Relaxed structures from a DFT study of the intrinsic stacking fault on (111) in a random zinc-blende Ga0.75Al0.25P alloy

They can include metastable forms and reference structures, such as a clean host or a free molecule. Learned potentials proposed many of the starting structures, and made any amorphous part.

The alloy (18 Al, 54 Ga and 72 P atoms), relaxed in r2SCAN:
144
Lattice="11.5812 -6.6864 0 0 13.3728 0 0 -2.2288 18.9429" pbc="T T T"
Ga 9.652 -5.575 0.387
Al 3.861 -2.224 0.391
Ga 7.72 -2.23 0.387
Ga 1.93 1.115 0.394
Ga 5.789 1.117 0.391
Al 9.651 1.116 0.391
Al 0.003 4.455 0.39
Ga 3.862 4.458 0.391
Ga 7.718 4.458 0.39
Ga 1.93 7.801 0.39
Ga 5.792 7.797 0.389
Ga -0.001 11.144 0.388
P 9.655 -5.57 2.751
P 3.862 -2.225 2.755
P 7.72 -2.225 2.752
P 11.578 -2.228 2.756
P 1.931 1.117 2.755
P 5.79 1.12 2.753
P 9.649 1.116 2.757
P 3.859 4.46 2.753
P 7.72 4.456 2.754
P 1.928 7.799 2.754
P 5.791 7.799 2.754
P 0.002 11.141 2.752
Al 7.725 -4.458 3.539
Ga 1.929 -1.112 3.54
Ga 5.793 -1.107 3.538
Ga 9.649 -1.112 3.545
Ga 0.003 2.231 3.544
Ga 3.86 2.233 3.539
Ga 7.719 2.229 3.545
Ga 1.926 5.57 3.541
Ga 5.791 5.567 3.54
Al 9.654 5.572 3.539
Ga -0.001 8.913 3.543
Al 3.858 8.916 3.543
P 7.724 -4.462 5.905
P 1.928 -1.113 5.904
P 5.794 -1.112 5.903
P 9.649 -1.116 5.906
P 0 2.225 5.907
P 3.86 2.233 5.902
P 7.721 2.229 5.908
P 11.579 2.226 5.905
P 1.927 5.57 5.904
P 5.793 5.57 5.905
P 9.654 5.568 5.906
P 3.859 8.914 5.908
Ga 11.58 -6.688 6.695
Al 5.795 -3.342 6.694
Ga 9.654 -3.345 6.694
Al 3.862 0.005 6.691
Ga 7.723 0.003 6.693
Ga 11.577 -0.003 6.69
Ga 1.927 3.343 6.69
Ga 5.792 3.343 6.693
Ga 9.651 3.341 6.695
Al 3.859 6.682 6.695
Ga 7.727 6.68 6.695
Ga 1.922 10.031 6.691
P 5.792 -3.341 9.059
P 9.652 -3.345 9.056
P 0.001 0.001 9.057
P 3.86 0.008 9.056
P 7.72 0.004 9.056
P 11.577 -0.001 9.054
P 1.93 3.344 9.054
P 5.792 3.344 9.057
P 9.65 3.342 9.057
P 3.861 6.682 9.059
P 7.723 6.683 9.057
P 1.928 10.032 9.055
Ga 9.653 -5.576 9.847
Ga 7.726 -2.223 9.848
Ga 9.647 1.115 9.848
Ga 0 4.455 9.845
Ga 7.723 4.456 9.85
Ga 11.578 4.459 9.849
Al 3.858 -2.221 9.851
Ga 1.928 1.119 9.85
Ga 5.792 1.119 9.851
Ga 3.86 4.451 9.853
Al 1.928 7.8 9.85
Al 5.793 7.798 9.854
P 9.649 -5.577 12.221
P 3.856 -2.224 12.225
P 7.721 -2.223 12.222
P 1.928 1.116 12.223
P 5.79 1.118 12.225
P 9.649 1.116 12.222
P 0.004 4.456 12.219
P 3.862 4.455 12.226
P 7.72 4.455 12.223
P 11.579 4.455 12.223
P 1.935 7.803 12.225
P 5.794 7.795 12.227
Ga 11.579 -6.688 13.015
Al 5.791 -3.343 13.016
Al 9.653 -3.344 13.013
Ga 3.86 0.007 13.017
Ga 7.719 0.007 13.021
Ga 1.933 3.343 13.02
Ga 5.792 3.344 13.023
Ga 9.647 3.343 13.018
Al 0.002 6.687 13.015
Ga 3.863 6.682 13.025
Ga 7.723 6.678 13.023
Ga 1.928 10.032 13.023
P 11.577 -6.685 15.39
P 5.798 -3.347 15.392
P 9.651 -3.343 15.391
P 3.865 0.005 15.388
P 7.721 -0.001 15.395
P 11.578 0 15.391
P 5.789 3.345 15.396
P 9.644 3.339 15.391
P 1.93 3.351 15.392
P 3.862 6.685 15.397
P 7.721 6.681 15.394
P 1.931 10.025 15.394
Ga 9.645 -5.571 16.183
Al 3.867 -2.228 16.175
Ga 7.723 -2.23 16.186
Ga 11.58 -2.226 16.184
Al 1.931 1.118 16.174
Ga 5.794 1.118 16.184
Ga 9.648 1.113 16.185
Ga 3.86 4.46 16.185
Ga 7.718 4.454 16.185
Al 11.577 4.455 16.174
Ga 1.927 7.794 16.184
Ga 5.795 7.796 16.184
P 9.651 -5.575 18.545
P 3.86 -2.225 18.542
P 7.72 -2.229 18.547
P 1.932 1.113 18.543
P 5.791 1.116 18.546
P 9.648 1.117 18.547
P 0.001 4.457 18.546
P 3.861 4.457 18.547
P 7.72 4.455 18.547
P 1.931 7.8 18.546
P 5.791 7.797 18.547
P 0.001 11.143 18.542

The alloy (18 Al, 54 Ga and 72 P atoms), relaxed in r2SCAN:
144
Lattice="11.5812 -6.6864 0 0 13.3728 0 1.9302 1.1144 18.943" pbc="T T T"
Ga 7.72 -2.23 0.388
Al 11.584 -2.231 0.39
Ga 1.93 1.115 0.394
Ga 5.789 1.117 0.391
Al 9.651 1.116 0.391
Ga 3.862 4.458 0.391
Ga 7.718 4.458 0.39
Ga 11.581 4.458 0.388
Ga 1.93 7.801 0.389
Ga 5.793 7.797 0.389
Ga 9.652 7.798 0.388
Al 3.861 11.149 0.391
P 7.719 -2.228 2.752
P 11.577 -2.23 2.755
P 1.93 1.115 2.756
P 5.789 1.118 2.753
P 9.648 1.114 2.757
P 3.858 4.458 2.753
P 7.719 4.454 2.753
P 11.582 4.453 2.752
P 1.927 7.797 2.754
P 5.789 7.797 2.754
P 9.654 7.8 2.752
P 3.86 11.145 2.755
Ga 11.584 -4.457 3.544
Ga 5.792 -1.108 3.538
Ga 9.649 -1.114 3.545
Ga 3.859 2.232 3.538
Ga 7.718 2.227 3.544
Ga 11.58 2.225 3.543
Ga 1.925 5.568 3.541
Ga 5.79 5.565 3.54
Al 9.653 5.57 3.539
Al 3.857 8.914 3.543
Al 7.724 8.913 3.539
Ga 1.927 12.259 3.541
P 11.582 -4.459 5.907
P 5.795 -1.11 5.903
P 9.65 -1.115 5.906
P 3.86 2.235 5.902
P 7.722 2.231 5.907
P 11.58 2.227 5.905
P 1.928 5.572 5.904
P 5.795 5.572 5.905
P 9.655 5.57 5.906
P 3.86 8.916 5.909
P 7.725 8.912 5.906
P 1.929 12.261 5.904
Ga 9.655 -3.343 6.695
Al 3.862 0.006 6.69
Ga 7.724 0.003 6.693
Ga 11.577 -0.002 6.69
Ga 1.928 3.344 6.691
Ga 5.793 3.345 6.692
Ga 9.652 3.343 6.694
Al 3.86 6.684 6.694
Ga 7.727 6.682 6.696
Ga 11.58 6.686 6.696
Ga 1.923 10.033 6.692
Al 5.796 10.032 6.694
P 9.651 -3.346 9.057
P 3.858 0.006 9.055
P 7.719 0.001 9.055
P 11.577 -0.004 9.054
P 1.928 3.343 9.055
P 5.792 3.344 9.056
P 9.65 3.341 9.056
P 3.861 6.682 9.059
P 7.723 6.683 9.058
P 11.581 6.688 9.057
P 1.928 10.032 9.057
P 5.792 10.031 9.059
Ga 11.578 -2.233 9.847
Ga 5.789 1.119 9.848
Ga 9.649 1.114 9.845
Ga 7.723 4.455 9.849
Ga 11.575 4.46 9.848
Al 1.927 7.798 9.849
Ga 9.652 7.799 9.849
Ga 7.726 -2.228 9.851
Ga 1.927 1.118 9.85
Ga 3.859 4.451 9.851
Al 5.793 7.799 9.854
Al 3.861 11.151 9.853
P 7.723 -2.231 12.224
P 11.578 -2.233 12.221
P 1.927 1.114 12.223
P 5.788 1.119 12.221
P 9.652 1.119 12.219
P 3.859 4.457 12.224
P 7.72 4.46 12.223
P 11.579 4.459 12.222
P 1.935 7.798 12.223
P 5.795 7.799 12.229
P 9.649 7.798 12.223
P 3.865 11.148 12.227
Ga 9.651 -3.35 13.019
Ga 3.859 0.005 13.019
Al 7.722 0.002 13.013
Al 11.583 -0.001 13.015
Ga 1.927 3.341 13.016
Ga 5.791 3.347 13.015
Ga 9.649 3.349 13.02
Ga 3.867 6.684 13.025
Ga 7.723 6.685 13.025
Ga 11.576 6.687 13.018
Al 1.933 10.031 13.017
Ga 5.795 10.028 13.026
P 9.65 -3.348 15.392
P 3.862 -0.003 15.392
P 7.727 -0.004 15.39
P 11.581 0.001 15.392
P 1.925 3.346 15.39
P 5.795 3.347 15.387
P 9.651 3.342 15.394
P 3.861 6.693 15.396
P 7.721 6.687 15.397
P 11.574 6.683 15.391
P 1.927 10.031 15.392
P 5.794 10.031 15.398
Ga 7.726 -2.232 16.185
Ga 11.574 -2.228 16.183
Al 1.926 1.112 16.173
Al 5.797 1.115 16.175
Ga 9.652 1.114 16.185
Al 3.862 4.46 16.175
Ga 7.725 4.46 16.183
Ga 11.579 4.457 16.185
Ga 1.929 7.804 16.184
Ga 5.792 7.804 16.184
Ga 9.649 7.799 16.186
Ga 3.859 11.139 16.183
P 7.722 -2.231 18.548
P 11.581 -2.231 18.545
P 1.932 1.114 18.541
P 5.79 1.119 18.542
P 9.65 1.115 18.547
P 3.863 4.456 18.543
P 7.722 4.459 18.545
P 11.578 4.461 18.547
P 1.931 7.801 18.546
P 5.792 7.802 18.546
P 9.651 7.799 18.547
P 3.862 11.145 18.546

The alloy (18 Al, 54 Ga and 72 P atoms), relaxed in r2SCAN:
144
Lattice="11.5812 -6.6864 0 0 13.3728 0 -1.9302 1.1144 18.9431" pbc="T T T"
Al 3.861 -2.223 0.391
Ga 7.72 -2.23 0.387
Ga 1.93 1.115 0.394
Ga 5.789 1.117 0.39
Al 9.651 1.116 0.391
Al 0.003 4.456 0.39
Ga 3.862 4.458 0.391
Ga 7.718 4.458 0.389
Ga 1.929 7.801 0.39
Ga 5.792 7.797 0.389
Ga 9.652 7.798 0.387
Ga -0.001 11.145 0.388
P 9.657 -5.572 2.751
P 3.863 -2.228 2.755
P 7.721 -2.228 2.752
P 1.932 1.115 2.756
P 5.791 1.118 2.753
P 9.651 1.114 2.757
P -0.002 4.456 2.756
P 3.86 4.458 2.753
P 7.721 4.454 2.753
P 1.929 7.798 2.754
P 5.792 7.797 2.754
P 0.003 11.139 2.752
Al 7.726 -4.459 3.539
Ga 1.929 -1.114 3.54
Ga 5.794 -1.108 3.538
Ga 9.65 -1.113 3.545
Ga 0.004 2.23 3.544
Ga 3.861 2.231 3.538
Ga 7.719 2.227 3.544
Ga 1.927 5.568 3.541
Ga 5.791 5.565 3.54
Al 9.654 5.57 3.539
Ga 0 8.912 3.543
Al 3.859 8.914 3.543
P 7.723 -4.46 5.906
P 1.927 -1.112 5.904
P 5.793 -1.11 5.903
P 9.648 -1.115 5.906
P -0.001 2.227 5.907
P 3.858 2.235 5.902
P 7.72 2.231 5.907
P 1.926 5.572 5.904
P 5.792 5.572 5.905
P 9.652 5.57 5.905
P -0.003 8.914 5.905
P 3.858 8.916 5.909
Al 5.794 -3.34 6.694
Ga 9.653 -3.343 6.695
Al 3.86 0.006 6.69
Ga 7.723 0.004 6.692
Ga 1.927 3.344 6.691
Ga 5.791 3.345 6.691
Ga 9.65 3.343 6.695
Ga -0.005 6.684 6.69
Al 3.858 6.684 6.695
Ga 7.726 6.682 6.695
Ga 1.921 10.032 6.692
Ga -0.003 13.372 6.694
P 5.793 -3.341 9.059
P 9.653 -3.346 9.057
P 0 0.001 9.056
P 3.86 0.005 9.055
P 7.721 0.001 9.055
P 1.929 3.344 9.055
P 5.792 3.345 9.055
P 9.651 3.342 9.056
P -0.002 6.683 9.054
P 3.861 6.682 9.06
P 7.724 6.684 9.057
P 1.929 10.03 9.056
Ga 9.653 -5.574 9.848
Ga 1.927 1.119 9.849
Ga 5.792 1.12 9.847
Ga 9.652 1.112 9.845
Ga -0.002 4.456 9.848
Ga 7.721 4.456 9.848
Ga -0.001 11.146 9.848
Al 3.86 -2.225 9.853
Ga 7.726 -2.228 9.85
Ga 3.86 4.451 9.853
Al 1.927 7.799 9.852
Al 5.794 7.799 9.854
P 7.719 -2.232 12.224
P 1.926 1.118 12.221
P 5.791 1.12 12.221
P 9.657 1.112 12.219
P -0.002 4.458 12.222
P 3.859 4.459 12.226
P 7.719 4.459 12.222
P 1.931 7.8 12.227
P 5.79 7.798 12.228
P 9.649 7.798 12.222
P 0.005 11.146 12.222
P 3.862 11.14 12.227
Ga 9.65 -3.346 13.016
Ga -0.001 0.001 13.016
Al 3.86 0.001 13.014
Al 7.723 0.001 13.013
Ga 1.929 3.347 13.015
Ga 5.789 3.349 13.021
Al 9.653 3.344 13.012
Ga 0.004 6.685 13.022
Ga 3.86 6.686 13.027
Ga 7.718 6.686 13.022
Ga 1.931 10.028 13.027
Ga 5.792 10.023 13.025
P 9.646 -3.341 15.39
P 3.866 -0.003 15.39
P 7.721 0.002 15.391
P 1.933 3.347 15.387
P 5.79 3.343 15.395
P 9.648 3.344 15.389
P -0.001 6.693 15.394
P 3.858 6.688 15.398
P 7.715 6.682 15.394
P 1.932 10.03 15.398
P 5.79 10.026 15.396
P 0.001 13.368 15.39
Ga 3.864 -2.231 16.185
Ga 7.715 -2.226 16.183
Al 1.935 1.115 16.174
Ga 5.792 1.114 16.185
Ga 9.65 1.118 16.184
Al 0.001 4.461 16.175
Ga 3.863 4.46 16.184
Ga 7.718 4.456 16.185
Ga 1.93 7.804 16.185
Ga 5.788 7.799 16.185
Al 9.648 7.798 16.174
Ga -0.003 11.138 16.184
P 9.652 -5.572 18.541
P 7.72 -2.23 18.545
P 1.929 1.119 18.542
P 5.789 1.115 18.547
P 9.651 1.114 18.546
P 0.002 4.457 18.544
P 3.86 4.459 18.546
P 7.718 4.461 18.547
P 1.93 7.802 18.547
P 5.79 7.799 18.547
P 0 11.145 18.546
P 3.86 11.142 18.547

The alloy (18 Al, 54 Ga and 72 P atoms), relaxed in r2SCAN:
144
Lattice="11.5812 -6.6864 0 0 13.3728 0 1.9302 1.1144 18.943" pbc="T T T"
Ga 7.719 -2.231 0.393
Al 11.585 -2.232 0.387
Ga 1.931 1.115 0.4
Ga 5.789 1.119 0.396
Al 9.651 1.116 0.388
Ga 3.865 4.458 0.395
Ga 7.719 4.46 0.394
Ga 11.58 4.459 0.394
Ga 1.93 7.799 0.393
Ga 5.793 7.796 0.394
Ga 9.652 7.799 0.391
Al 3.859 11.149 0.388
P 7.721 -2.226 2.756
P 11.579 -2.229 2.754
P 1.932 1.116 2.761
P 5.791 1.119 2.757
P 9.65 1.115 2.756
P 3.86 4.459 2.756
P 7.722 4.455 2.757
P 11.584 4.454 2.756
P 1.928 7.798 2.756
P 5.791 7.798 2.758
P 9.656 7.802 2.755
P 3.861 11.146 2.754
Ga 11.585 -4.454 3.546
Ga 5.792 -1.108 3.541
Ga 9.651 -1.112 3.547
Ga 3.861 2.232 3.542
Ga 7.72 2.227 3.547
Ga 11.58 2.225 3.545
Ga 1.925 5.568 3.543
Ga 5.791 5.566 3.543
Al 9.654 5.571 3.543
Al 3.858 8.916 3.544
Al 7.725 8.914 3.543
Ga 1.93 12.259 3.544
P 11.58 -4.46 5.909
P 5.792 -1.112 5.905
P 9.648 -1.116 5.908
P 3.859 2.233 5.905
P 7.721 2.229 5.909
P 11.577 2.226 5.907
P 1.926 5.57 5.906
P 5.793 5.571 5.907
P 9.652 5.569 5.909
P 3.857 8.915 5.909
P 7.723 8.912 5.909
P 1.927 12.259 5.907
Ga 9.654 -3.344 6.697
Al 3.86 0.005 6.693
Ga 7.723 0.002 6.695
Ga 11.576 -0.003 6.693
Ga 1.927 3.344 6.693
Ga 5.792 3.344 6.694
Ga 9.65 3.342 6.697
Al 3.858 6.683 6.695
Ga 7.726 6.681 6.699
Ga 11.579 6.686 6.697
Ga 1.92 10.031 6.693
Al 5.793 10.031 6.696
P 9.654 -3.344 9.059
P 3.861 0.006 9.06
P 7.721 0.002 9.058
P 11.579 -0.002 9.058
P 1.931 3.343 9.057
P 5.794 3.345 9.058
P 9.652 3.342 9.059
P 3.863 6.683 9.06
P 7.725 6.685 9.062
P 11.582 6.689 9.059
P 1.927 10.031 9.058
P 5.793 10.033 9.061
Ga 7.727 -2.227 9.846
Ga 11.583 -2.231 9.845
Ga 1.929 1.118 9.848
Ga 5.793 1.12 9.846
Ga 9.649 1.114 9.843
Ga 3.861 4.451 9.848
Ga 7.724 4.456 9.846
Ga 11.577 4.462 9.845
Al 1.929 7.798 9.846
Al 5.794 7.8 9.85
Ga 9.654 7.8 9.847
Al 3.858 11.149 9.849
P 7.72 -2.232 12.21
P 11.582 -2.23 12.208
P 1.928 1.114 12.209
P 5.792 1.115 12.209
P 9.649 1.115 12.208
P 3.863 4.458 12.209
P 7.722 4.46 12.209
P 11.578 4.46 12.209
P 1.93 7.799 12.212
P 5.792 7.8 12.215
P 9.65 7.801 12.21
P 3.855 11.142 12.213
Ga 11.579 -4.458 13.002
Al 5.788 -1.118 13.006
Al 9.65 -1.116 13.003
Ga 3.859 2.23 12.994
Ga 7.721 2.235 13.001
Al 11.58 2.23 13.005
Ga 1.931 5.568 13.002
Ga 5.793 5.572 13.005
Ga 9.65 5.575 13.003
Ga 3.86 8.912 13.01
Ga 7.722 8.912 13.007
Ga 1.925 12.259 13.004
P 11.576 -4.456 15.376
P 5.792 -1.12 15.379
P 9.648 -1.112 15.379
P 3.861 2.228 15.369
P 7.725 2.233 15.376
P 11.579 2.23 15.379
P 1.927 5.571 15.376
P 5.796 5.575 15.377
P 9.654 5.575 15.378
P 3.86 8.91 15.381
P 7.721 8.916 15.38
P 1.927 12.254 15.377
Ga 7.724 -2.233 16.18
Ga 11.575 -2.227 16.173
Al 1.929 1.114 16.166
Al 5.793 1.115 16.167
Ga 9.65 1.116 16.178
Al 3.863 4.458 16.168
Ga 7.727 4.461 16.173
Ga 11.579 4.458 16.177
Ga 1.928 7.801 16.171
Ga 5.794 7.802 16.174
Ga 9.649 7.802 16.175
Ga 3.857 11.137 16.174
P 11.579 -2.231 18.545
P 1.933 1.116 18.544
P 5.79 1.121 18.544
P 9.647 1.113 18.549
P 3.867 4.455 18.545
P 7.725 4.461 18.546
P 11.579 4.463 18.548
P 1.932 7.8 18.544
P 5.793 7.801 18.547
P 9.651 7.8 18.547
P 3.857 11.142 18.546
P 7.721 -2.233 18.551

The alloy (18 Al, 54 Ga and 72 P atoms), relaxed in r2SCAN:
144
Lattice="11.5812 -6.6864 0 0 13.3728 0 -1.9302 1.1144 18.943" pbc="T T T"
Al 3.859 -2.224 0.389
Ga 7.717 -2.23 0.392
Ga 1.931 1.115 0.4
Ga 5.789 1.118 0.395
Al 9.65 1.118 0.389
Al 0.003 4.455 0.387
Ga 3.864 4.457 0.396
Ga 7.719 4.459 0.393
Ga 1.93 7.8 0.393
Ga 5.793 7.796 0.393
Ga 9.651 7.798 0.392
Ga -0.001 11.146 0.394
P 9.656 -5.571 2.755
P 3.86 -2.226 2.755
P 7.719 -2.226 2.756
P 1.931 1.116 2.76
P 5.79 1.118 2.757
P 9.648 1.115 2.756
P -0.003 4.458 2.754
P 3.859 4.459 2.757
P 7.721 4.455 2.756
P 1.927 7.798 2.757
P 5.79 7.798 2.757
P 0.002 11.14 2.756
Al 7.725 -4.459 3.542
Ga 1.929 -1.114 3.544
Ga 5.791 -1.108 3.541
Ga 9.65 -1.113 3.546
Ga 0.004 2.232 3.546
Ga 3.861 2.232 3.543
Ga 7.72 2.228 3.547
Ga 1.925 5.568 3.543
Ga 5.791 5.566 3.543
Al 9.654 5.571 3.542
Ga -0.002 8.911 3.545
Al 3.857 8.915 3.544
P 7.726 -4.461 5.908
P 1.929 -1.114 5.907
P 5.795 -1.112 5.906
P 9.65 -1.116 5.908
P 0.002 2.227 5.908
P 3.862 2.233 5.905
P 7.723 2.229 5.909
P 1.928 5.57 5.906
P 5.795 5.571 5.907
P 9.655 5.569 5.909
P -0.002 8.912 5.908
P 3.86 8.915 5.91
Al 5.795 -3.342 6.696
Ga 9.655 -3.344 6.696
Ga -0.001 0 6.697
Al 3.862 0.005 6.694
Ga 7.724 0.002 6.695
Ga 1.929 3.343 6.693
Ga 5.793 3.344 6.694
Ga 9.652 3.342 6.697
Ga -0.004 6.683 6.693
Al 3.86 6.682 6.696
Ga 7.727 6.681 6.698
Ga 1.922 10.031 6.694
P 5.79 -3.34 9.061
P 9.652 -3.344 9.058
P 0 0.003 9.059
P 3.86 0.006 9.06
P 7.719 0.002 9.058
P 1.929 3.343 9.057
P 5.792 3.345 9.058
P 9.649 3.343 9.059
P -0.005 6.685 9.058
P 3.86 6.682 9.061
P 7.722 6.684 9.061
P 1.925 10.031 9.058
Ga 9.652 -5.573 9.845
Al 3.856 -2.224 9.849
Ga 7.726 -2.227 9.846
Ga 1.928 1.118 9.847
Ga 5.792 1.12 9.847
Ga 9.647 1.115 9.843
Ga 0 4.456 9.844
Ga 3.86 4.451 9.849
Ga 7.722 4.456 9.847
Al 1.928 7.798 9.847
Al 5.792 7.8 9.85
Ga -0.005 11.149 9.845
P 7.72 -2.231 12.21
P 1.933 1.115 12.209
P 5.792 1.116 12.21
P 9.65 1.116 12.208
P 0.003 4.459 12.207
P 3.864 4.456 12.211
P 7.721 4.459 12.21
P 1.931 7.799 12.213
P 5.792 7.798 12.215
P 9.65 7.8 12.208
P -0.001 11.146 12.209
P 3.857 11.142 12.214
Ga 1.927 -1.113 13.004
Al 5.788 -1.116 13.005
Al 9.649 -1.115 13.002
Ga 0.002 2.228 12.994
Ga 3.863 2.231 13.002
Ga 7.719 2.233 13.002
Ga 1.936 5.569 13.003
Ga 5.792 5.57 13.007
Ga 9.651 5.572 13.001
Al -0.001 8.916 13.006
Ga 3.861 8.912 13.011
Ga 7.72 8.913 13.005
P 7.717 -4.455 15.378
P 5.787 -1.112 15.38
P 9.646 -1.112 15.377
P 0 2.23 15.369
P 3.865 2.232 15.375
P 7.72 2.23 15.377
P 1.935 5.573 15.377
P 5.793 5.572 15.379
P 9.651 5.568 15.375
P 0 8.912 15.381
P 3.86 8.913 15.382
P 1.929 12.254 15.377
Al 9.65 -5.573 16.167
Ga 7.713 -2.227 16.177
Al 1.932 1.116 16.166
Ga 5.792 1.117 16.175
Ga 9.649 1.118 16.175
Al 0.001 4.459 16.168
Ga 3.866 4.46 16.174
Ga 7.721 4.457 16.173
Ga 1.932 7.8 16.177
Ga 5.789 7.8 16.174
Ga -0.002 11.138 16.175
Ga 3.861 11.14 16.176
P 9.654 -5.571 18.544
P 7.718 -2.231 18.548
P 1.93 1.12 18.543
P 5.787 1.114 18.547
P 9.651 1.115 18.546
P 0.006 4.455 18.545
P 3.863 4.46 18.547
P 7.719 4.463 18.546
P 1.931 7.8 18.549
P 5.791 7.8 18.547
P -0.003 11.143 18.547
P 3.859 11.14 18.548

The alloy (18 Al, 54 Ga and 72 P atoms), relaxed in r2SCAN:
144
Lattice="11.5812 -6.6864 0 0 13.3728 0 0 -2.2288 18.9429" pbc="T T T"
Ga 9.652 -5.573 0.392
Al 3.86 -2.225 0.388
Ga 7.719 -2.232 0.393
Ga 1.931 1.115 0.401
Ga 5.788 1.118 0.395
Al 9.651 1.116 0.389
Al 0.003 4.455 0.387
Ga 3.864 4.458 0.396
Ga 7.718 4.46 0.395
Ga 1.93 7.798 0.394
Ga 5.793 7.797 0.393
Ga 0 11.144 0.393
P 9.656 -5.571 2.755
P 3.861 -2.228 2.753
P 7.72 -2.227 2.756
P 11.578 -2.23 2.754
P 1.932 1.116 2.761
P 5.791 1.118 2.756
P 9.649 1.114 2.756
P 3.859 4.458 2.757
P 7.721 4.455 2.757
P 1.927 7.797 2.757
P 5.791 7.797 2.757
P 0.003 11.139 2.756
Al 7.725 -4.459 3.543
Ga 1.93 -1.114 3.543
Ga 5.792 -1.108 3.54
Ga 9.65 -1.113 3.547
Ga 0.004 2.232 3.546
Ga 3.861 2.232 3.543
Ga 7.72 2.227 3.547
Ga 11.579 2.225 3.545
Ga 1.925 5.568 3.544
Ga 5.791 5.566 3.544
Al 9.654 5.571 3.542
Al 3.857 8.915 3.544
P 7.724 -4.459 5.909
P 1.928 -1.111 5.907
P 5.794 -1.109 5.905
P 9.649 -1.114 5.908
P 0.001 2.229 5.909
P 3.86 2.235 5.906
P 7.721 2.231 5.909
P 11.578 2.228 5.907
P 1.927 5.572 5.906
P 5.794 5.573 5.907
P 9.654 5.571 5.909
P 3.858 8.917 5.909
Ga 11.58 -6.685 6.697
Al 5.794 -3.34 6.695
Ga 9.655 -3.343 6.697
Al 3.861 0.006 6.693
Ga 7.723 0.004 6.695
Ga 11.577 -0.002 6.693
Ga 1.928 3.345 6.693
Ga 5.792 3.345 6.695
Ga 9.651 3.344 6.697
Al 3.859 6.684 6.696
Ga 7.727 6.682 6.699
Ga 1.921 10.033 6.693
P 5.792 -3.342 9.061
P 9.653 -3.346 9.059
P 0.001 0.001 9.059
P 3.86 0.004 9.06
P 7.719 0 9.058
P 11.577 -0.004 9.058
P 1.93 3.342 9.057
P 5.792 3.343 9.059
P 9.65 3.34 9.059
P 3.861 6.68 9.061
P 7.724 6.682 9.062
P 1.926 10.029 9.058
Ga 9.653 -5.574 9.846
Al 3.857 -2.226 9.848
Ga 7.726 -2.228 9.846
Ga 1.928 1.117 9.847
Ga 5.792 1.119 9.847
Ga 9.647 1.113 9.843
Ga 3.86 4.45 9.85
Ga 0.001 4.454 9.844
Ga 7.723 4.454 9.847
Ga 11.577 4.461 9.845
Al 1.928 7.797 9.846
Al 5.793 7.798 9.85
P 9.65 -5.571 12.209
P 3.857 -2.23 12.212
P 7.721 -2.231 12.21
P 1.931 1.119 12.209
P 5.791 1.118 12.21
P 9.648 1.116 12.208
P 0.002 4.458 12.208
P 3.863 4.458 12.212
P 7.721 4.46 12.211
P 11.578 4.459 12.208
P 1.93 7.798 12.212
P 5.793 7.799 12.214
Ga 7.722 -4.46 13.006
Ga 1.926 -1.11 12.996
Al 5.79 -1.114 13.005
Al 9.65 -1.115 13.002
Ga -0.001 2.23 13
Ga 3.862 2.233 13.002
Ga 7.718 2.234 13.003
Al 11.58 2.228 13.006
Ga 1.934 5.567 13.004
Ga 5.792 5.571 13.007
Ga 9.648 5.576 13.002
Ga 3.861 8.91 13.009
P 7.718 -4.454 15.379
P 11.577 -4.455 15.374
P 1.928 -1.114 15.371
P 5.796 -1.11 15.378
P 9.649 -1.113 15.378
P 3.865 2.232 15.376
P 7.723 2.232 15.378
P 11.579 2.223 15.379
P 1.932 5.566 15.378
P 5.791 5.57 15.379
P 9.647 5.574 15.376
P 3.861 8.91 15.38
Ga 9.644 -5.57 16.171
Al 3.862 -2.227 16.167
Ga 7.722 -2.229 16.179
Ga 11.58 -2.227 16.171
Al 1.931 1.116 16.166
Ga 5.796 1.121 16.176
Ga 9.648 1.114 16.179
Ga 3.864 4.458 16.176
Ga 7.72 4.459 16.175
Al 11.579 4.456 16.169
Ga 1.93 7.792 16.174
Ga 5.794 7.796 16.173
P 9.649 -5.573 18.544
P 3.859 -2.224 18.543
P 7.717 -2.231 18.549
P 1.935 1.112 18.544
P 5.793 1.118 18.548
P 9.648 1.119 18.55
P 0.002 4.457 18.544
P 3.862 4.457 18.548
P 7.722 4.457 18.547
P 1.928 7.797 18.546
P 5.791 7.796 18.546
P 0.002 11.145 18.546
